Relaxed surfaces of TmBiS3 (P213)

Miller indices refer to the conventional cell with roughly a = 8.0 Å. A slab's termination, or an adsorbate's site, needn't be the most stable one. Unless it was free, the lattice is the bulk crystal's, which may come from another functional.

A (201) slab (12 Bi, 36 S and 12 Tm atoms), relaxed in r2SCAN+rVV10 with the first 20 atoms held:
60
Lattice="8.009 0 0 0 17.9086 0 0 0 25.4128" pbc="T T F"
S 5.866 11.569 11.232
S 6.885 8.045 11.647
S 5.128 17.153 11.723
S 0.086 14.955 11.764
S 7.923 1.414 11.984
Tm 3.331 11.632 12.112
Bi 2.883 15.616 12.098
S 6.147 4.625 12.237
Bi 5.126 2.078 12.312
Tm 0.674 3.883 12.715
Tm 4.678 6.862 12.698
Bi 1.121 8.668 13.1
S 2.143 6.12 13.176
Bi 6.888 13.037 13.315
Tm 7.335 17.022 13.301
S 3.919 9.331 13.429
S 4.09 13.698 13.649
S 1.124 11.501 13.689
S 2.88 2.7 13.766
S 1.862 17.085 14.181
S 5.855 4.808 7.923
S 0.209 7.933 7.989
S 6.899 0.843 8.106
S 5.159 10.043 8.086
S 7.958 12.181 8.434
Bi 2.974 8.718 8.579
S 6.267 15.304 8.557
Bi 5.433 12.732 8.83
Tm 4.932 17.454 9.185
Tm 0.662 14.574 9.264
S 2.269 16.746 9.296
Bi 0.87 1.332 9.49
Bi 7.449 6.016 9.535
Tm 7.324 9.801 9.612
Tm 4.182 4.501 9.746
S 3.988 1.952 9.952
S 1.45 4.189 10.053
S 3.833 7.005 10.269
S 2.924 13.489 10.291
S 1.884 10.037 10.511
S 5.889 0.708 14.902
S 7.837 3.741 15.143
S 6.928 15.165 15.122
S 5.455 6.556 15.36
S 7.993 8.793 15.461
Tm 0.177 6.244 15.667
Tm 3.32 0.944 15.801
Bi 3.444 4.729 15.878
Bi 4.875 9.413 15.922
S 6.273 11.908 16.116
Tm 4.666 14.08 16.149
Tm 0.928 11.2 16.228
Bi 1.428 15.922 16.583
Bi 6.979 2.027 16.834
S 2.263 13.35 16.856
S 3.953 16.473 16.979
S 1.154 0.702 17.327
S 2.894 9.902 17.307
S 4.214 2.812 17.424
S 1.851 5.937 17.489

A (201) slab (12 Bi, 36 S and 12 Tm atoms), relaxed in r2SCAN+rVV10 with the first 22 atoms held:
60
Lattice="8.009 0 0 0 17.9086 0 0 0 27.5078" pbc="T T F"
S 1.862 2.758 11.647
S 5.866 4.406 12.279
S 6.885 0.882 12.694
S 0.086 7.792 12.811
S 5.128 9.989 12.771
S 7.923 12.159 13.031
Bi 2.883 8.453 13.145
Tm 3.331 4.469 13.16
S 6.147 15.371 13.285
Bi 5.126 12.823 13.36
Tm 4.678 17.607 13.745
Tm 0.674 14.628 13.762
Bi 1.121 1.504 14.148
S 2.143 16.865 14.223
Tm 7.335 9.858 14.348
Bi 6.888 5.874 14.363
S 3.919 2.168 14.477
S 1.124 4.338 14.737
S 4.09 6.535 14.696
S 2.88 13.445 14.813
S 1.862 9.921 15.229
S 5.866 11.569 15.861
S 3.018 16.466 7.793
S 0.164 0.535 9.156
Bi 2.813 0.67 9.151
S 5.19 2.799 9.196
S 6.381 8.57 9.405
S 6.286 14.42 9.377
S 7.967 4.996 9.467
Bi 5.394 5.247 9.771
Tm 3.829 15.186 9.797
Tm 0.516 7.396 10.306
Tm 4.558 10.062 10.294
S 2.024 9.6 10.423
Bi 0.995 12.336 10.613
S 3.624 12.58 10.552
Tm 7.385 2.59 10.688
Bi 7.153 16.438 10.688
S 4.228 17.373 11.079
S 1.432 14.949 11.216
S 2.889 6.345 11.32
S 6.894 7.982 16.188
S 5.437 17.287 16.292
S 0.224 14.862 16.429
Tm 3.38 11.737 16.82
Bi 3.149 15.798 16.819
Bi 5 1.991 16.895
S 7.629 1.746 16.956
S 6.028 4.727 17.085
Tm 0.554 4.265 17.213
Tm 4.52 6.931 17.202
Bi 1.39 9.08 17.737
Tm 7.834 17.049 17.711
S 3.962 9.331 18.041
S 2.377 5.757 18.103
S 2.281 17.816 18.13
S 1.185 11.528 18.312
Bi 6.817 13.657 18.357
S 4.168 13.792 18.352
S 7.022 15.77 19.715

A (211) slab (16 Bi, 48 S and 16 Tm atoms), relaxed in r2SCAN+rVV10 with the first 30 atoms held:
80
Lattice="11.3264 0 0 0 13.872 0 0 0 28.1938" pbc="T T F"
Bi 7.249 12.207 11.843
Tm 0 4.235 12.028
Tm 9.448 8.859 12.012
Bi 5.663 7.583 12.367
Bi 2.832 0.37 12.562
Tm 2.832 10.415 12.562
S 0.72 8.773 12.794
S 4.929 5 12.941
S 0.522 1.773 13.048
S 4.808 12.198 13.101
Bi 6.909 2.959 13.478
S 9.229 11.021 13.589
Tm 10.374 13.483 13.647
S 7.774 0.376 13.826
S 9.35 4.149 13.888
S 7.973 7.574 13.851
S 1.377 12.198 14.005
S 1.455 5 14.189
S 4.407 1.773 14.32
S 4.087 8.773 14.275
Bi 1.585 7.583 15.113
Tm 3.784 4.235 15.282
Tm 5.663 13.483 15.297
Bi 0 2.959 15.636
Tm 8.495 5.791 15.832
Bi 8.495 9.618 15.832
S 6.384 4.149 16.063
S 10.592 0.376 16.211
S 6.185 11.021 16.318
S 10.471 7.574 16.371
S 2.601 0.26 7.185
S 4.076 3.957 7.654
S 4.945 11.088 7.691
Bi 2.209 2.471 8.379
Tm 4.285 13.247 8.864
Tm 5.539 9.082 8.987
Bi 0.236 12.043 9.153
Bi 8.565 5.019 9.268
S 6.152 6.527 9.404
S 10.647 9.738 9.612
S 6.794 13.792 9.691
S 10.341 3.014 9.801
Tm 4.544 4.482 10.157
S 3.792 1.804 10.385
Bi 1.162 7.631 10.387
S 7.015 3.438 10.49
S 2.427 12.158 10.478
S 2.014 5.152 10.595
S 3.582 8.776 10.605
Tm 8.6 1.378 10.769
S 7.211 9.686 10.816
S 9.928 6.387 11.02
S 10.098 13.149 10.978
S 3.491 6.421 16.767
Bi 1.241 12.24 16.9
S 3.58 13.521 16.968
Tm 4.73 8.851 17.123
S 2.359 3.049 17.206
S 2.119 9.574 17.161
S 7.249 0.351 17.276
S 7.133 7.577 17.348
S 9.742 4.066 17.358
S 10.057 10.939 17.503
Tm 11.281 8.751 18.509
Tm 9.424 13.415 18.678
Bi 6.886 2.448 18.878
Tm 2.651 1.08 19.018
Bi 5.841 12.019 18.994
Bi 2.581 4.791 19.249
S 0.777 13.128 19.35
S 0.578 6.272 19.526
S 4.948 9.597 19.536
Tm 10.285 4.119 19.863
Bi 7.501 7.643 20.031
S 9.049 1.729 20.128
S 4.939 1.349 20.157
S 7.982 11.86 20.17
S 7.94 5.114 20.357
S 1.289 2.916 20.485
S 9.748 8.578 20.525
